Relaxed point defects in BeZnCd2Se4 (I-4)

Each is one defect in a periodic cell, named by the atoms that it adds and removes. Nearby atoms may have rearranged, and its site needn't be the most stable one. Unless it was free, the lattice is the bulk crystal's, which may come from another functional.

Se in place of one Be atom (Be11Cd24Se49Zn12, charge +2), relaxed in r2SCAN:
96
Lattice="-8.7283 -8.7283 -5.6324 8.7283 -8.7283 -5.6324 5.8189 -5.8189 11.2648" pbc="T T T"
Se 1.369 -15.93 -9.728
Zn -0.072 -14.425 -8.329
Se -1.53 -15.746 -6.923
Se 1.552 -13.313 -6.923
Cd 5.711 -11.741 -5.691
Be 2.89 -14.56 -5.61
Be -2.906 -14.548 -5.605
Cd -0.016 -11.61 -5.59
Be 2.895 -8.73 -5.633
Se 8.726 -8.73 -5.631
Se 4.09 -18.973 -4.32
Se 1.697 -15.914 -4.289
Se -1.713 -13.175 -4.29
Se 4.071 -13.21 -4.261
Se -4.103 -10.1 -4.313
Se 1.717 -10.081 -4.289
Se -1.713 -7.368 -4.299
Se 4.096 -7.356 -4.306
Se 7.35 -10.25 -4.089
Zn 2.903 -17.44 -2.808
Cd 5.813 -14.569 -2.817
Cd -0.007 -14.539 -2.81
Zn -2.902 -11.639 -2.805
Zn 2.889 -11.627 -2.805
Cd 0 -8.722 -2.816
Zn -2.903 -5.839 -2.819
Zn 2.891 -5.817 -2.8
Zn 8.798 -11.758 -2.703
Cd -5.697 -8.815 -2.697
Cd 5.685 -8.642 -2.676
Se 1.332 -18.636 -1.364
Se 4.487 -4.648 -1.355
Se 4.453 -16.27 -1.33
Se 7.157 -12.863 -1.307
Se -4.46 -12.83 -1.338
Se 1.361 -12.837 -1.335
Se 4.419 -10.456 -1.292
Se -1.367 -10.428 -1.339
Se 10.263 -10.441 -1.299
Se -4.44 -6.993 -1.306
Se 1.363 -7.019 -1.329
Se -1.369 -4.632 -1.32
Cd -2.906 -14.538 -0.054
Be 5.813 -17.449 0.007
Cd 8.709 -14.585 -0.003
Cd 2.928 -14.531 -0.03
Be 0.009 -11.622 -0.022
Be 5.809 -11.639 0.023
Cd -2.888 -8.719 -0.003
Cd 2.886 -8.719 0.034
Be 0.005 -5.833 0.005
Cd 2.816 -20.267 0.061
Cd 8.721 -8.74 0.057
Cd 2.997 -3.013 0.063
Se 4.615 -18.825 1.335
Se 1.229 -16.107 1.299
Se 6.999 -16.096 1.346
Se -1.19 -13.009 1.291
Se 4.616 -13.01 1.34
Se 10.405 -12.993 1.314
Se 1.186 -10.275 1.339
Se 6.997 -10.27 1.344
Se -1.197 -7.178 1.336
Se 4.615 -7.184 1.337
Se 1.207 -4.461 1.339
Zn 11.522 -14.629 2.709
Zn 0.119 -14.474 2.704
Cd -2.804 -11.508 2.684
Cd 8.706 -17.452 2.806
Cd 2.917 -17.436 2.834
Zn 5.809 -14.54 2.826
Cd 2.921 -11.623 2.791
Cd 8.696 -11.641 2.815
Zn 0.013 -8.712 2.809
Zn 5.807 -8.722 2.827
Cd 2.924 -5.836 2.832
Se -1.391 -15.923 4.085
Se 13.035 -13.178 4.09
Se 10.09 -15.753 4.305
Se 4.274 -15.741 4.307
Se 7.365 -13.359 4.296
Se 1.55 -13.34 4.295
Se -1.531 -9.909 4.315
Se 4.272 -9.933 4.299
Se 1.543 -7.529 4.301
Se 7.355 -7.525 4.294
Be 2.917 -14.543 5.63
Cd 5.805 -11.664 5.6
Cd 0.107 -11.542 5.565
Be 2.912 -8.73 5.614
Be 8.713 -8.72 5.614
Be 2.917 -2.922 5.635
Se 7.546 -10.127 6.927
Se 4.113 -7.349 6.924
Se 1.739 -10.061 6.999
Cd 5.73 -8.864 8.309

One Cd vacancy (Be12Cd23Se48Zn12, charge -2), relaxed in r2SCAN:
95
Lattice="-8.7283 -8.7283 -5.6324 8.7283 -8.7283 -5.6324 5.8189 -5.8189 11.2648" pbc="T T T"
Be 0 -17.452 -11.231
Se 1.19 -16.09 -9.887
Zn -0.089 -14.589 -8.356
Se 1.555 -13.347 -6.963
Se -1.448 -15.794 -6.801
Be -2.875 -14.557 -5.693
Be 2.896 -14.581 -5.585
Cd 0.002 -11.662 -5.629
Cd -5.82 -11.634 -5.603
Cd 5.836 -11.615 -5.578
Be -2.923 -8.732 -5.617
Se 1.658 -16.011 -4.48
Se 4.102 -19.011 -4.309
Se -1.71 -13.183 -4.298
Se 4.115 -13.169 -4.291
Se -4.143 -10.057 -4.264
Se 1.709 -10.087 -4.307
Se 7.539 -10.083 -4.259
Se -1.701 -7.351 -4.307
Se 4.143 -7.384 -4.275
Cd 0.074 -14.66 -2.965
Zn 2.84 -17.378 -2.915
Cd 5.813 -14.541 -2.799
Zn -2.908 -11.637 -2.843
Zn 2.908 -11.635 -2.801
Cd 0.006 -8.725 -2.819
Zn -2.92 -5.82 -2.804
Zn 2.925 -5.818 -2.833
Zn 8.807 -11.579 -2.724
Cd -5.93 -8.805 -2.679
Cd 5.925 -8.646 -2.684
Se 1.365 -18.66 -1.368
Se 4.442 -16.276 -1.354
Se 1.33 -12.87 -1.379
Se -4.438 -12.849 -1.35
Se 7.172 -12.837 -1.329
Se -1.365 -10.432 -1.339
Se 4.46 -10.441 -1.346
Se -4.455 -7.017 -1.346
Se 1.372 -7.017 -1.335
Se -1.366 -4.61 -1.331
Se 4.435 -4.595 -1.339
Se 10.177 -10.391 -1.166
Be 5.81 -17.457 -0.005
Cd 2.901 -14.552 -0.04
Cd 8.728 -14.517 0.001
Be 0.004 -11.654 -0.022
Cd -2.94 -8.731 -0.007
Cd 2.944 -8.733 -0.01
Be 0.004 -5.815 0.004
Be 5.832 -11.608 0.053
Se 7.071 -10.182 1.163
Se 4.624 -18.826 1.335
Se 1.194 -16.092 1.324
Se 7.02 -16.087 1.33
Se -1.2 -13.013 1.324
Se 4.597 -13.026 1.329
Se 10.445 -13.003 1.34
Se 1.201 -10.274 1.318
Se -1.206 -7.191 1.325
Se 4.624 -7.175 1.319
Se 1.183 -4.446 1.348
Cd 8.659 -11.532 2.676
Zn 5.88 -8.809 2.713
Cd 2.912 -17.459 2.803
Cd 8.724 -17.456 2.827
Zn 0.001 -14.545 2.819
Zn 5.819 -14.537 2.827
Zn 11.635 -14.532 2.816
Cd -2.925 -11.64 2.798
Cd 2.916 -11.639 2.811
Zn 0.001 -8.73 2.815
Cd 2.919 -5.82 2.792
Se -1.546 -15.742 4.308
Se 4.27 -15.746 4.309
Se 10.105 -15.745 4.305
Se 1.541 -13.338 4.306
Se 7.401 -13.323 4.266
Se 13.186 -13.346 4.312
Se -1.539 -9.938 4.301
Se 4.283 -9.922 4.279
Se 1.54 -7.523 4.299
Se 7.371 -7.543 4.252
Be 8.74 -14.529 5.632
Cd 5.829 -11.644 5.59
Cd 11.617 -11.621 5.624
Be 2.916 -8.731 5.619
Be 8.731 -8.731 5.594
Cd 5.839 -5.845 5.573
Be 2.879 -2.9 5.571
Cd -0.026 -11.659 5.674
Se 7.529 -10.096 6.948
Se 1.712 -10.09 6.96
Se 4.116 -7.363 6.961
Cd 5.828 -8.73 8.443

One Zn vacancy (Be12Cd24Se48Zn11, charge -2), relaxed in r2SCAN:
95
Lattice="-8.7283 -8.7283 -5.6324 8.7283 -8.7283 -5.6324 5.8189 -5.8189 11.2648" pbc="T T T"
Se 1.067 -16.055 -9.891
Se -1.504 -15.621 -7.005
Se 1.499 -13.484 -7.018
Cd -0.066 -17.352 -5.721
Be 2.894 -14.481 -5.661
Cd 0.073 -11.754 -5.722
Be 2.894 -20.348 -5.637
Cd -5.788 -11.65 -5.649
Cd 5.82 -11.604 -5.625
Be -2.905 -8.752 -5.64
Be -8.659 -8.72 -5.615
Be 2.926 -8.729 -5.63
Se 4.112 -19.005 -4.292
Se 1.723 -15.907 -4.312
Se -1.721 -13.188 -4.305
Se 4.129 -13.158 -4.293
Se -4.117 -10.085 -4.284
Se 1.705 -10.102 -4.316
Se 7.524 -10.084 -4.296
Se -1.713 -7.367 -4.296
Se 4.15 -7.365 -4.323
Cd 0.006 -14.549 -2.855
Cd -5.917 -8.663 -2.91
Zn 2.891 -17.439 -2.824
Cd 5.825 -14.529 -2.819
Zn -2.898 -11.643 -2.839
Zn 2.918 -11.62 -2.819
Zn 8.73 -11.605 -2.808
Cd 0.004 -8.745 -2.832
Zn -2.939 -5.812 -2.821
Zn 2.953 -5.845 -2.828
Cd 5.899 -8.627 -2.742
Se 4.448 -16.235 -1.354
Se 1.381 -18.665 -1.324
Se -4.455 -12.826 -1.328
Se 1.366 -12.839 -1.337
Se 7.194 -12.83 -1.321
Se -1.37 -10.44 -1.326
Se 4.474 -10.425 -1.346
Se 10.266 -10.404 -1.322
Se -4.47 -7.027 -1.346
Se 1.369 -7.026 -1.344
Se -1.372 -4.619 -1.339
Se 4.467 -4.622 -1.34
Be 0.011 -17.462 -0.003
Be 5.752 -17.475 0.019
Cd 2.905 -14.558 0.002
Cd 8.706 -14.559 0.037
Be 0.001 -11.643 0.002
Be 5.816 -11.63 0.009
Cd -2.934 -8.717 -0.019
Cd 2.922 -8.742 -0.01
Be 5.834 -5.89 -0.018
Be 0.004 -5.817 -0.008
Cd 3.022 -20.299 0.078
Se 1.22 -16.115 1.342
Se 7.017 -16.107 1.346
Se -1.197 -13.01 1.339
Se 4.616 -13.007 1.345
Se 10.44 -13.005 1.332
Se 1.202 -10.272 1.337
Se 7.027 -10.259 1.328
Se -1.194 -7.186 1.326
Se 1.196 -4.445 1.334
Se 4.753 -18.87 1.372
Se 4.591 -7.196 1.36
Cd 3.017 -17.541 2.737
Zn 0.023 -14.572 2.816
Zn 5.808 -14.584 2.834
Zn 11.633 -14.542 2.838
Cd 2.897 -11.654 2.833
Cd -2.913 -11.641 2.849
Cd 8.735 -11.623 2.815
Zn -0.017 -8.738 2.832
Zn 5.821 -8.73 2.822
Cd 2.893 -5.816 2.828
Cd 8.651 -17.558 2.9
Se -1.529 -15.777 4.281
Se 4.28 -15.789 4.317
Se 10.072 -15.759 4.275
Se 1.534 -13.351 4.315
Se 7.368 -13.351 4.292
Se 13.185 -13.368 4.3
Se -1.548 -9.92 4.304
Se 4.273 -9.936 4.305
Se 1.535 -7.528 4.31
Se 7.369 -7.519 4.303
Cd 5.823 -11.655 5.633
Be 2.888 -8.75 5.642
Cd 5.809 -5.819 5.636
Cd -0.112 -11.715 5.716
Se 1.672 -10.107 6.952
Se 7.537 -10.112 6.96
Se 4.095 -7.372 6.964
Cd 5.824 -8.741 8.438
